Relaxed structures from a DFT study of these cases:
- the reaction Ru(PhEt)(Et-chd) → Ru(PhEt)* + Et-chd* (Ru(PhEt)(Et-chd) = (1-ethyl-1,4-cyclohexadiene)(ethylbenzene)ruthenium) at a full inhibitor layer of aniline (bound by aniline → C6H6N* + ½ H2; 1.9 per nm²), less one molecule per cell, on bare Ru(0001)
- (1-ethyl-1,4-cyclohexadiene)(ethylbenzene)ruthenium adsorbed on a full inhibitor layer of aniline (bound by aniline → C6H6N* + ½ H2; 1.9 per nm²), less one molecule per cell, on bare Ru(0001)
- the reaction [C6H6N]* + Ru(PhEt)(Et-chd) → [C6H6N]Ru(PhEt)* + Et-chd (Ru(PhEt)(Et-chd) = (1-ethyl-1,4-cyclohexadiene)(ethylbenzene)ruthenium) at a full inhibitor layer of aniline (bound by aniline → C6H6N* + ½ H2; 1.9 per nm²), less one molecule per cell, on bare Ru(0001)
- the reaction Ru(PhEt)(Et-chd) → Ru(PhEt)* + Et-chd* (Ru(PhEt)(Et-chd) = (1-ethyl-1,4-cyclohexadiene)(ethylbenzene)ruthenium) at a full inhibitor layer of aniline (bound by aniline → C6H6N* + ½ H2; 1.9 per nm²) on bare Ru(0001)
- the reaction [C6H6N]* + Ru(PhEt)(Et-chd) → [C6H6N]Ru(PhEt)* + Et-chd (Ru(PhEt)(Et-chd) = (1-ethyl-1,4-cyclohexadiene)(ethylbenzene)ruthenium) at a full inhibitor layer of aniline (bound by aniline → C6H6N* + ½ H2; 1.9 per nm²) on bare Ru(0001)
- (1-ethyl-1,4-cyclohexadiene)(ethylbenzene)ruthenium adsorbed on a full inhibitor layer of aniline (bound by aniline → C6H6N* + ½ H2; 1.9 per nm²) on bare Ru(0001)

They can include metastable forms and reference structures, such as a clean host or a free molecule. Learned potentials proposed many of the starting structures, and made any amorphous part.

A slab (C28H34N2Ru101), relaxed in r2SCAN+rVV10 with the first 50 atoms held:
165
Lattice="13.485 0 0 -6.7425 11.6784 0 0 0 27.5" pbc="T T F"
Ru 0 1.557 6
Ru 2.697 1.557 6
Ru 5.394 1.557 6
Ru 8.091 1.557 6
Ru 10.788 1.557 6
Ru -1.349 3.893 6
Ru 1.348 3.893 6
Ru 4.045 3.893 6
Ru 6.742 3.893 6
Ru 9.439 3.893 6
Ru -2.697 6.229 6
Ru 0 6.229 6
Ru 2.697 6.229 6
Ru 5.394 6.229 6
Ru 8.091 6.229 6
Ru -4.046 8.564 6
Ru -1.349 8.564 6
Ru 1.348 8.564 6
Ru 4.045 8.564 6
Ru 6.742 8.564 6
Ru -5.394 10.9 6
Ru -2.697 10.9 6
Ru 0 10.9 6
Ru 2.697 10.9 6
Ru 5.394 10.9 6
Ru 1.348 0.779 8.126
Ru 4.045 0.779 8.126
Ru 6.742 0.779 8.126
Ru 9.439 0.779 8.126
Ru 12.136 0.779 8.126
Ru 0 3.114 8.126
Ru 2.697 3.114 8.126
Ru 5.394 3.114 8.126
Ru 8.091 3.114 8.126
Ru 10.788 3.114 8.126
Ru -1.349 5.45 8.126
Ru 1.348 5.45 8.126
Ru 4.045 5.45 8.126
Ru 6.742 5.45 8.126
Ru 9.439 5.45 8.126
Ru -2.697 7.786 8.126
Ru 0 7.786 8.126
Ru 2.697 7.786 8.126
Ru 5.394 7.786 8.126
Ru 8.091 7.786 8.126
Ru -4.046 10.121 8.126
Ru -1.349 10.121 8.126
Ru 1.348 10.121 8.126
Ru 4.045 10.121 8.126
Ru 6.742 10.121 8.126
Ru 10.799 1.543 10.215
Ru 2.686 1.56 10.244
Ru 1.333 3.894 10.225
Ru 9.447 3.9 10.242
Ru -0.005 6.221 10.239
Ru 2.696 6.231 10.247
Ru 5.393 6.233 10.223
Ru -1.354 8.557 10.248
Ru 1.35 8.569 10.249
Ru 4.042 8.568 10.246
Ru 6.747 8.557 10.245
Ru -2.697 10.903 10.226
Ru 5.396 10.898 10.248
Ru 8.09 1.54 10.254
Ru -0.003 1.586 10.29
Ru 5.394 1.553 10.261
Ru -1.342 3.881 10.275
Ru 4.055 3.893 10.255
Ru 6.737 3.885 10.254
Ru -2.696 6.222 10.281
Ru 8.087 6.231 10.261
Ru -4.039 8.561 10.263
Ru -5.391 10.906 10.255
Ru -0.002 10.906 10.257
Ru 2.695 10.911 10.258
Ru 12.169 0.73 12.298
Ru 1.326 0.761 12.29
Ru 4.034 0.822 12.324
Ru 6.763 0.783 12.343
Ru 9.481 0.798 12.338
Ru 2.68 3.129 12.296
Ru 5.386 3.118 12.292
Ru 8.113 3.115 12.262
Ru 10.778 3.089 12.286
Ru -1.378 5.449 12.336
Ru 6.771 5.412 12.334
Ru 9.489 5.436 12.301
Ru 1.302 5.468 12.296
Ru 4.054 5.455 12.317
Ru -2.662 7.737 12.308
Ru 0.024 7.777 12.274
Ru 2.669 7.833 12.291
Ru 5.386 7.831 12.316
Ru 8.116 7.795 12.343
Ru -4.046 10.128 12.319
Ru -1.315 10.081 12.329
Ru 1.389 10.087 12.286
Ru 4.043 10.132 12.281
Ru 6.725 10.145 12.274
Ru -0.02 3.095 12.546
H 9.406 0.877 14.134
H 8.046 3.243 14.217
H 2.485 3.339 14.187
C 1.401 3.72 14.179
C 2.997 0.006 14.433
C 5.634 4.846 14.402
H 2.086 5.811 14.427
C 4.355 6.955 14.426
C 6.833 7.031 14.427
C 5.565 7.725 14.444
C -2.559 9.54 14.423
C -1.262 11.668 14.437
H 11.932 0.104 14.505
C 4.234 0.728 14.456
N 6.644 0.694 14.482
C 9.805 1.898 14.544
C 1.239 5.139 14.485
C 4.367 5.518 14.462
C 6.849 5.587 14.461
N 7.983 7.756 14.484
C -1.297 10.221 14.474
C -3.797 10.257 14.472
H -0.431 7.467 14.611
H 7.41 0.062 14.723
H 2.1 0.536 14.735
H 5.667 3.793 14.696
H 8.761 7.141 14.729
H 3.439 7.469 14.722
H -2.578 8.479 14.683
H 0.758 1.746 14.832
C 0.485 2.793 14.808
Ru 11.434 3.454 14.769
H 5.56 8.73 14.844
H -4.679 9.748 14.845
H 4.267 1.726 14.88
H 7.728 5.121 14.862
H -0.418 9.71 14.854
C 8.714 2.851 15.02
H 3.571 4.999 14.977
C 0.196 5.584 15.314
H 3.285 10.51 15.352
C 11.594 0.327 15.535
C 0.028 7.055 15.538
C 10.776 1.579 15.579
C 9.536 3.961 15.629
H 9.253 5.003 15.575
H 1.018 7.525 15.58
H 7.998 2.38 15.709
C -0.334 3.238 15.906
C -0.58 4.649 16.022
H 12.504 0.463 16.131
C 4.063 10.805 16.065
H 4.715 9.945 16.226
H -1.84 7.097 16.647
C 10.365 3.54 16.681
C -0.814 7.463 16.737
H -0.425 2.597 16.776
H -0.86 8.549 16.822
H -1.079 5.016 16.905
C 10.415 2.072 16.969
H 3.586 11.036 17.021
H 9.483 1.649 17.38
H 10.724 4.254 17.412
H 11.214 1.828 17.673
H -0.397 7.074 17.669

A slab (C28H34N2Ru101), relaxed in r2SCAN+rVV10 with the first 50 atoms held:
165
Lattice="13.485 0 0 -6.7425 11.6784 0 0 0 27.5" pbc="T T F"
Ru 0 1.557 6
Ru 2.697 1.557 6
Ru 5.394 1.557 6
Ru 8.091 1.557 6
Ru 10.788 1.557 6
Ru -1.349 3.893 6
Ru 1.348 3.893 6
Ru 4.045 3.893 6
Ru 6.742 3.893 6
Ru 9.439 3.893 6
Ru -2.697 6.229 6
Ru 0 6.229 6
Ru 2.697 6.229 6
Ru 5.394 6.229 6
Ru 8.091 6.229 6
Ru -4.046 8.564 6
Ru -1.349 8.564 6
Ru 1.348 8.564 6
Ru 4.045 8.564 6
Ru 6.742 8.564 6
Ru -5.394 10.9 6
Ru -2.697 10.9 6
Ru 0 10.9 6
Ru 2.697 10.9 6
Ru 5.394 10.9 6
Ru 1.348 0.779 8.126
Ru 4.045 0.779 8.126
Ru 6.742 0.779 8.126
Ru 9.439 0.779 8.126
Ru 12.136 0.779 8.126
Ru 0 3.114 8.126
Ru 2.697 3.114 8.126
Ru 5.394 3.114 8.126
Ru 8.091 3.114 8.126
Ru 10.788 3.114 8.126
Ru -1.349 5.45 8.126
Ru 1.348 5.45 8.126
Ru 4.045 5.45 8.126
Ru 6.742 5.45 8.126
Ru 9.439 5.45 8.126
Ru -2.697 7.786 8.126
Ru 0 7.786 8.126
Ru 2.697 7.786 8.126
Ru 5.394 7.786 8.126
Ru 8.091 7.786 8.126
Ru -4.046 10.121 8.126
Ru -1.349 10.121 8.126
Ru 1.348 10.121 8.126
Ru 4.045 10.121 8.126
Ru 6.742 10.121 8.126
Ru 2.688 1.564 10.241
Ru 8.09 1.557 10.241
Ru -1.344 3.908 10.241
Ru 1.348 3.887 10.224
Ru 5.398 6.232 10.238
Ru 6.749 8.556 10.237
Ru -2.692 10.903 10.222
Ru 2.698 10.902 10.235
Ru 5.398 10.894 10.238
Ru -0.007 1.554 10.259
Ru 5.393 1.552 10.254
Ru 10.787 1.558 10.262
Ru 4.05 3.893 10.254
Ru 6.739 3.889 10.251
Ru 9.443 3.899 10.251
Ru -2.688 6.225 10.264
Ru 0.005 6.221 10.258
Ru 2.707 6.227 10.262
Ru 8.084 6.233 10.261
Ru -4.038 8.561 10.257
Ru -1.339 8.553 10.253
Ru 1.349 8.561 10.256
Ru 4.044 8.559 10.258
Ru -5.391 10.9 10.254
Ru 0.001 10.908 10.255
Ru 9.346 0.703 12.336
Ru 12.231 0.669 12.345
Ru 1.32 0.761 12.294
Ru 4.011 0.842 12.311
Ru 6.764 0.807 12.345
Ru 5.407 3.117 12.283
Ru 8.127 3.111 12.283
Ru 2.696 3.154 12.277
Ru 10.772 3.213 12.316
Ru 6.788 5.411 12.337
Ru 9.462 5.426 12.281
Ru 4.076 5.467 12.345
Ru -2.67 7.764 12.28
Ru 0.033 7.804 12.293
Ru 2.686 7.842 12.291
Ru 8.15 7.786 12.349
Ru -4.041 10.126 12.31
Ru -1.327 10.105 12.328
Ru 1.393 10.103 12.287
Ru 6.733 10.13 12.274
Ru 4.032 10.152 12.294
Ru -0.006 3.047 12.384
Ru 1.393 5.46 12.375
Ru 5.39 7.834 12.369
Ru -1.351 5.505 12.471
Ru 10.817 1.483 14.104
C 5.348 0.129 14.419
C 2.86 0.153 14.379
C 4.104 0.866 14.441
C 0.679 3.174 14.433
C 1.55 4.327 14.368
C -2.705 9.687 14.442
N 6.517 0.831 14.464
C -0.733 3.355 14.471
C -1.301 4.693 14.537
C 5.554 5.004 14.452
C 6.875 5.552 14.488
C 1.003 5.65 14.483
C 4.39 5.847 14.474
C 7.049 6.99 14.455
C 4.582 7.283 14.463
N 8.264 7.588 14.496
C 5.883 7.854 14.479
C -3.935 10.402 14.46
C -1.433 10.356 14.469
C -0.443 5.823 14.595
H 1.949 0.682 14.657
H 5.441 3.96 14.747
H 2.57 4.147 14.691
H 8.985 6.881 14.656
H -2.749 8.644 14.727
H 7.277 0.219 14.758
H 4.136 1.874 14.843
H 3.747 7.902 14.786
H 6.046 8.861 14.846
H -4.815 9.901 14.843
H 1.083 2.269 14.866
H 7.693 4.948 14.87
H 1.616 6.433 14.918
H -0.576 9.866 14.918
H -1.254 2.575 15.044
H -2.28 4.778 14.998
H 3.534 5.496 15.031
H -0.483 7.931 14.968
H 4.492 10.399 15.143
H -1.989 7.073 15.313
C -0.902 7.011 15.393
H 8.181 2.289 15.482
H 2.365 11.52 15.482
C 9.654 0.739 15.767
H 5.975 10.99 15.869
C 4.894 10.898 16.034
C 11.012 0.594 16.131
C 8.833 1.904 16.273
C 9.665 3.004 16.856
C -0.509 6.898 16.867
H 8.132 1.54 17.043
H -0.794 1.659 16.971
H 9.19 3.974 16.973
H 0.575 6.865 16.991
H 5.035 9.027 17.131
C 11.621 1.513 17.169
C 10.919 2.83 17.273
H -0.925 5.989 17.306
C 4.62 10.029 17.266
H -0.887 7.753 17.431
H 3.544 9.932 17.433
H -2.023 3.658 17.719
H 11.587 1.014 18.151
H 5.064 10.451 18.169

A slab (C28H34N2Ru101), relaxed in r2SCAN+rVV10 with the first 50 atoms held:
165
Lattice="13.485 0 0 -6.7425 11.6784 0 0 0 27.5" pbc="T T F"
Ru 0 1.557 6
Ru 2.697 1.557 6
Ru 5.394 1.557 6
Ru 8.091 1.557 6
Ru 10.788 1.557 6
Ru -1.349 3.893 6
Ru 1.348 3.893 6
Ru 4.045 3.893 6
Ru 6.742 3.893 6
Ru 9.439 3.893 6
Ru -2.697 6.229 6
Ru 0 6.229 6
Ru 2.697 6.229 6
Ru 5.394 6.229 6
Ru 8.091 6.229 6
Ru -4.046 8.564 6
Ru -1.349 8.564 6
Ru 1.348 8.564 6
Ru 4.045 8.564 6
Ru 6.742 8.564 6
Ru -5.394 10.9 6
Ru -2.697 10.9 6
Ru 0 10.9 6
Ru 2.697 10.9 6
Ru 5.394 10.9 6
Ru 1.348 0.779 8.126
Ru 4.045 0.779 8.126
Ru 6.742 0.779 8.126
Ru 9.439 0.779 8.126
Ru 12.136 0.779 8.126
Ru 0 3.114 8.126
Ru 2.697 3.114 8.126
Ru 5.394 3.114 8.126
Ru 8.091 3.114 8.126
Ru 10.788 3.114 8.126
Ru -1.349 5.45 8.126
Ru 1.348 5.45 8.126
Ru 4.045 5.45 8.126
Ru 6.742 5.45 8.126
Ru 9.439 5.45 8.126
Ru -2.697 7.786 8.126
Ru 0 7.786 8.126
Ru 2.697 7.786 8.126
Ru 5.394 7.786 8.126
Ru 8.091 7.786 8.126
Ru -4.046 10.121 8.126
Ru -1.349 10.121 8.126
Ru 1.348 10.121 8.126
Ru 4.045 10.121 8.126
Ru 6.742 10.121 8.126
Ru 8.096 1.545 10.246
Ru 10.801 1.533 10.218
Ru 2.689 1.561 10.243
Ru 6.735 3.882 10.24
Ru 9.441 3.9 10.243
Ru 0.025 6.235 10.225
Ru 5.4 6.231 10.23
Ru -1.348 8.56 10.245
Ru 1.352 8.569 10.248
Ru 4.045 8.561 10.247
Ru -2.695 10.901 10.229
Ru 2.698 10.899 10.247
Ru -0.013 1.591 10.29
Ru 5.393 1.551 10.257
Ru -1.354 3.895 10.25
Ru 1.331 3.895 10.256
Ru 4.052 3.899 10.259
Ru -2.696 6.226 10.268
Ru 2.704 6.23 10.251
Ru 8.086 6.23 10.261
Ru -4.046 8.569 10.259
Ru 6.745 8.559 10.251
Ru -5.396 10.91 10.258
Ru 0.002 10.902 10.258
Ru 5.398 10.892 10.254
Ru 12.13 0.727 12.302
Ru 1.306 0.768 12.293
Ru 4.033 0.82 12.312
Ru 6.77 0.795 12.338
Ru 9.475 0.752 12.295
Ru 10.638 3.012 12.32
Ru 2.688 3.131 12.302
Ru 5.394 3.114 12.291
Ru 8.138 3.084 12.275
Ru 9.491 5.432 12.321
Ru 1.325 5.475 12.347
Ru 4.072 5.451 12.33
Ru -1.325 5.599 12.328
Ru -2.661 7.757 12.298
Ru 0.035 7.772 12.284
Ru 2.666 7.829 12.294
Ru 5.403 7.812 12.329
Ru 8.127 7.79 12.34
Ru -4.045 10.138 12.323
Ru -1.311 10.082 12.347
Ru 1.393 10.1 12.29
Ru 4.04 10.14 12.298
Ru 6.72 10.151 12.287
Ru 6.796 5.377 12.354
Ru 0.022 3.073 12.492
Ru -1.917 4.176 14.116
H 2.472 3.299 14.271
C 1.412 3.689 14.273
C 5.492 0.06 14.429
C 4.209 0.736 14.445
C 5.775 4.753 14.416
C 6.93 6.955 14.441
C -2.449 9.553 14.434
C -3.738 11.639 14.439
N 6.612 0.832 14.453
C 4.487 5.409 14.466
C 6.981 5.511 14.491
C 4.447 6.843 14.452
C 5.646 7.631 14.454
N 8.061 7.704 14.477
C -3.725 10.213 14.474
C -1.22 10.288 14.492
C 1.232 5.102 14.567
H 2.085 0.451 14.741
C 0.417 2.744 14.681
H 5.827 3.699 14.702
H 2.119 5.706 14.71
H 8.858 7.106 14.707
H -2.421 8.495 14.698
H 7.428 0.306 14.767
H 0.681 1.697 14.763
H 7.901 5.051 14.837
H 3.527 7.338 14.76
H -0.064 7.519 14.847
H 4.201 1.735 14.871
H 8.476 2.792 14.853
H 5.631 8.629 14.877
H -4.582 9.667 14.851
H -0.318 9.817 14.871
H 3.696 4.87 14.971
H 3.652 10.332 15.093
H 10.241 0.972 15.359
C 0.139 5.507 15.427
C -0.688 3.195 15.509
H 9.792 3.377 15.817
C 0.074 6.958 15.793
C 8.933 2.675 15.859
C 9.413 1.267 16
C -0.707 4.555 15.988
H -1.234 2.437 16.066
H 1.065 7.272 16.147
C 3.782 10.221 16.176
H 4.025 9.176 16.38
H -1.987 7.057 16.456
H 4.641 10.829 16.47
H 1.688 9.988 16.607
C 8.843 0.376 16.819
H -1.373 4.831 16.797
C -0.992 7.351 16.801
C 7.962 3.084 16.912
C 2.529 10.621 16.933
H 7.715 4.138 16.991
H -0.997 8.431 16.954
H 6.774 0.203 17.314
C 7.665 0.743 17.678
C 7.379 2.208 17.725
H -0.821 6.877 17.77
H 2.65 10.388 17.999
H 6.66 2.55 18.463
H 7.818 0.356 18.695

A slab (C28H34N2Ru101), relaxed in r2SCAN+rVV10 with the first 50 atoms held:
165
Lattice="13.485 0 0 -6.7425 11.6784 0 0 0 27.5" pbc="T T F"
Ru 0 1.557 6
Ru 2.697 1.557 6
Ru 5.394 1.557 6
Ru 8.091 1.557 6
Ru 10.788 1.557 6
Ru -1.349 3.893 6
Ru 1.348 3.893 6
Ru 4.045 3.893 6
Ru 6.742 3.893 6
Ru 9.439 3.893 6
Ru -2.697 6.229 6
Ru 0 6.229 6
Ru 2.697 6.229 6
Ru 5.394 6.229 6
Ru 8.091 6.229 6
Ru -4.046 8.564 6
Ru -1.349 8.564 6
Ru 1.348 8.564 6
Ru 4.045 8.564 6
Ru 6.742 8.564 6
Ru -5.394 10.9 6
Ru -2.697 10.9 6
Ru 0 10.9 6
Ru 2.697 10.9 6
Ru 5.394 10.9 6
Ru 1.348 0.779 8.126
Ru 4.045 0.779 8.126
Ru 6.742 0.779 8.126
Ru 9.439 0.779 8.126
Ru 12.136 0.779 8.126
Ru 0 3.114 8.126
Ru 2.697 3.114 8.126
Ru 5.394 3.114 8.126
Ru 8.091 3.114 8.126
Ru 10.788 3.114 8.126
Ru -1.349 5.45 8.126
Ru 1.348 5.45 8.126
Ru 4.045 5.45 8.126
Ru 6.742 5.45 8.126
Ru 9.439 5.45 8.126
Ru -2.697 7.786 8.126
Ru 0 7.786 8.126
Ru 2.697 7.786 8.126
Ru 5.394 7.786 8.126
Ru 8.091 7.786 8.126
Ru -4.046 10.121 8.126
Ru -1.349 10.121 8.126
Ru 1.348 10.121 8.126
Ru 4.045 10.121 8.126
Ru 6.742 10.121 8.126
Ru 2.687 1.563 10.24
Ru 10.796 1.551 10.249
Ru -1.345 3.893 10.241
Ru 1.349 3.898 10.248
Ru 4.051 3.892 10.243
Ru 6.742 3.884 10.243
Ru 5.392 6.229 10.232
Ru -1.348 8.554 10.243
Ru 4.041 8.565 10.246
Ru -2.7 10.9 10.226
Ru 2.702 10.904 10.248
Ru -0.004 1.563 10.262
Ru 5.396 1.552 10.26
Ru 8.097 1.554 10.253
Ru 9.444 3.896 10.257
Ru -2.698 6.226 10.263
Ru 0.009 6.224 10.252
Ru 2.703 6.234 10.261
Ru 8.083 6.233 10.277
Ru -4.047 8.565 10.261
Ru 1.352 8.568 10.252
Ru 6.743 8.56 10.256
Ru -5.394 10.902 10.252
Ru 0.002 10.904 10.262
Ru 5.399 10.898 10.258
Ru 12.139 0.746 12.309
Ru 1.308 0.815 12.312
Ru 4.03 0.828 12.316
Ru 6.769 0.791 12.343
Ru 9.475 0.775 12.303
Ru 10.693 3.048 12.337
Ru 0.108 3.064 12.347
Ru 2.655 3.138 12.282
Ru 5.397 3.112 12.293
Ru 8.14 3.098 12.286
Ru 1.338 5.449 12.305
Ru 4.033 5.433 12.34
Ru 6.774 5.399 12.337
Ru 9.472 5.433 12.302
Ru -1.335 5.591 12.349
Ru -2.665 7.743 12.304
Ru 0.038 7.756 12.293
Ru 2.654 7.823 12.309
Ru 5.381 7.827 12.336
Ru -4.055 10.134 12.325
Ru -1.319 10.086 12.324
Ru 1.396 10.103 12.291
Ru 4.036 10.163 12.3
Ru 6.723 10.157 12.292
Ru 8.114 7.79 12.359
Ru -1.388 3.933 14.183
C 5.442 0.009 14.432
C 2.948 0.051 14.417
C 4.196 0.755 14.449
C 5.5 4.854 14.439
C 4.337 7.026 14.445
C -2.625 9.575 14.439
N 6.606 0.716 14.467
C 6.772 5.517 14.487
C 4.269 5.591 14.489
C 6.826 6.966 14.452
N 8.003 7.649 14.496
C 5.588 7.721 14.472
C -1.351 10.237 14.476
C -3.858 10.3 14.476
H 7.387 0.105 14.709
H 2.047 0.608 14.682
H 5.478 3.796 14.709
H 8.76 7.001 14.722
H 3.445 7.586 14.724
H -2.658 8.517 14.708
H 4.233 1.758 14.86
H 7.633 4.986 14.884
H 3.389 5.116 14.909
H 5.634 8.729 14.871
H -0.487 9.71 14.874
H -4.743 9.798 14.851
H 1.415 6.422 15.123
H -0.942 7.166 15.439
H 11.184 1.487 15.715
H 0.165 1.904 15.8
H 9.613 3.41 15.815
C 11.569 2.489 15.856
C -0.528 2.729 15.898
C 10.676 3.586 15.894
H 7.244 2.895 15.998
C -0.031 4.054 16.018
H 1.038 4.216 16.008
C -2.31 4.901 16.024
H -3.001 5.737 16.048
C -0.913 5.158 16.087
C 1.063 6.785 16.095
H 1.305 7.849 16.147
C -0.436 6.581 16.218
H 3.095 11.005 16.307
H 7.874 0.59 16.734
H 1.616 6.276 16.889
C 7.265 2.668 17.077
H -0.792 6.97 17.18
C 8.139 1.477 17.296
H 6.217 2.414 17.298
C 3.041 10.739 17.368
H 3.754 9.933 17.545
H 2.04 10.346 17.561
H 7.095 4.768 17.754
C 7.684 3.862 17.868
H 11.128 0.58 18.091
C 9.202 1.455 18.1
C 10.092 0.254 18.261
H 10.648 2.915 18.685
C 8.731 3.854 18.69
C 9.601 2.658 18.909
H 8.988 4.754 19.241
H 3.327 11.622 19.314
H 9.614 2.394 19.977

A slab (C28H34N2Ru101), relaxed in r2SCAN+rVV10 with the first 50 atoms held:
165
Lattice="13.485 0 0 -6.7425 11.6784 0 0 0 27.5" pbc="T T F"
Ru 0 1.557 6
Ru 2.697 1.557 6
Ru 5.394 1.557 6
Ru 8.091 1.557 6
Ru 10.788 1.557 6
Ru -1.349 3.893 6
Ru 1.348 3.893 6
Ru 4.045 3.893 6
Ru 6.742 3.893 6
Ru 9.439 3.893 6
Ru -2.697 6.229 6
Ru 0 6.229 6
Ru 2.697 6.229 6
Ru 5.394 6.229 6
Ru 8.091 6.229 6
Ru -4.046 8.564 6
Ru -1.349 8.564 6
Ru 1.348 8.564 6
Ru 4.045 8.564 6
Ru 6.742 8.564 6
Ru -5.394 10.9 6
Ru -2.697 10.9 6
Ru 0 10.9 6
Ru 2.697 10.9 6
Ru 5.394 10.9 6
Ru 1.348 0.779 8.126
Ru 4.045 0.779 8.126
Ru 6.742 0.779 8.126
Ru 9.439 0.779 8.126
Ru 12.136 0.779 8.126
Ru 0 3.114 8.126
Ru 2.697 3.114 8.126
Ru 5.394 3.114 8.126
Ru 8.091 3.114 8.126
Ru 10.788 3.114 8.126
Ru -1.349 5.45 8.126
Ru 1.348 5.45 8.126
Ru 4.045 5.45 8.126
Ru 6.742 5.45 8.126
Ru 9.439 5.45 8.126
Ru -2.697 7.786 8.126
Ru 0 7.786 8.126
Ru 2.697 7.786 8.126
Ru 5.394 7.786 8.126
Ru 8.091 7.786 8.126
Ru -4.046 10.121 8.126
Ru -1.349 10.121 8.126
Ru 1.348 10.121 8.126
Ru 4.045 10.121 8.126
Ru 6.742 10.121 8.126
Ru 1.347 3.896 10.246
Ru 4.046 3.887 10.249
Ru 6.736 3.888 10.224
Ru 9.445 3.892 10.239
Ru 5.387 6.228 10.222
Ru -1.348 8.551 10.247
Ru 4.038 8.566 10.237
Ru 6.745 8.562 10.245
Ru -2.699 10.905 10.227
Ru 5.398 10.901 10.246
Ru 5.402 1.547 10.274
Ru 0.001 1.561 10.261
Ru 2.691 1.559 10.251
Ru 8.101 1.561 10.264
Ru 10.789 1.553 10.263
Ru -1.345 3.888 10.26
Ru -2.695 6.226 10.262
Ru 0.006 6.22 10.258
Ru 2.698 6.23 10.253
Ru 8.086 6.231 10.255
Ru -4.042 8.56 10.261
Ru 1.348 8.555 10.25
Ru -5.389 10.905 10.255
Ru 0.001 10.902 10.251
Ru 2.704 10.908 10.251
Ru 1.324 0.817 12.309
Ru 12.15 0.77 12.308
Ru 0.002 3.113 12.31
Ru 2.657 3.136 12.284
Ru 5.393 3.115 12.293
Ru 10.791 3.112 12.335
Ru 8.108 3.21 12.339
Ru 1.32 5.437 12.301
Ru 4.03 5.435 12.341
Ru 6.772 5.42 12.317
Ru 9.479 5.423 12.289
Ru -1.347 5.455 12.312
Ru -2.675 7.73 12.304
Ru 0.025 7.746 12.295
Ru 2.667 7.805 12.309
Ru 5.379 7.832 12.305
Ru -4.044 10.124 12.331
Ru -1.32 10.079 12.304
Ru 1.396 10.062 12.279
Ru 4.038 10.171 12.291
Ru 6.73 10.155 12.284
Ru 6.753 0.725 12.362
Ru 9.549 0.727 12.375
Ru 4.03 0.828 12.37
Ru 8.103 7.795 12.35
Ru 8.232 1.873 14.223
C 6.757 7.026 14.429
C 4.263 7.065 14.402
C 5.516 7.767 14.427
C -2.791 9.612 14.443
C 3.01 0.205 14.454
N 6.768 0.385 14.484
C 4.321 0.788 14.51
C 5.434 4.912 14.454
C 4.202 5.634 14.499
C 6.706 5.579 14.466
N 7.933 7.714 14.486
C -1.459 10.156 14.464
C -3.936 10.455 14.489
C -1.276 11.593 14.465
H 0.632 11.26 14.649
H 2.169 0.839 14.738
H 5.418 3.854 14.717
H 8.685 7.074 14.746
H 3.371 7.623 14.691
H -2.911 8.564 14.719
H 5.537 8.778 14.808
H 4.457 1.787 14.911
H 7.573 5.062 14.858
H 3.314 5.168 14.908
H -0.659 9.545 14.873
H -4.866 10.044 14.861
H 1.875 9.578 14.976
H 6.288 10.879 15.056
H 9.47 4.017 15.278
H 3.823 11.051 15.551
C 9.302 3.118 15.863
C 2.138 9.73 16.047
H 11.41 2.702 16.057
H 7.163 3.422 16.074
C 3.56 10.176 16.141
C 6.336 11.175 16.111
H 12.452 0.384 16.208
C 7.998 2.772 16.31
H -6.12 11.465 16.328
C 10.417 2.444 16.409
H 1.477 10.544 16.39
H 0.833 8.083 16.741
C 1.84 8.485 16.811
H 6.564 9.186 16.886
C 4.479 9.576 16.901
H 5.251 3.056 16.99
C 5.899 10.049 17.035
H 6.016 0.689 17.055
C 7.818 1.783 17.318
C 10.231 1.498 17.391
H 4.855 7.536 17.381
C 2.752 7.859 17.55
C 4.162 8.336 17.69
H 11.083 0.997 17.834
C 8.938 1.17 17.842
C 6.438 1.4 17.777
C 5.466 2.566 17.942
H 2.484 6.951 18.082
H 6.058 10.343 18.083
H 4.514 2.217 18.345
H 8.821 0.416 18.613
H 5.868 3.321 18.621
H 6.526 0.857 18.722
H 4.402 8.499 18.752
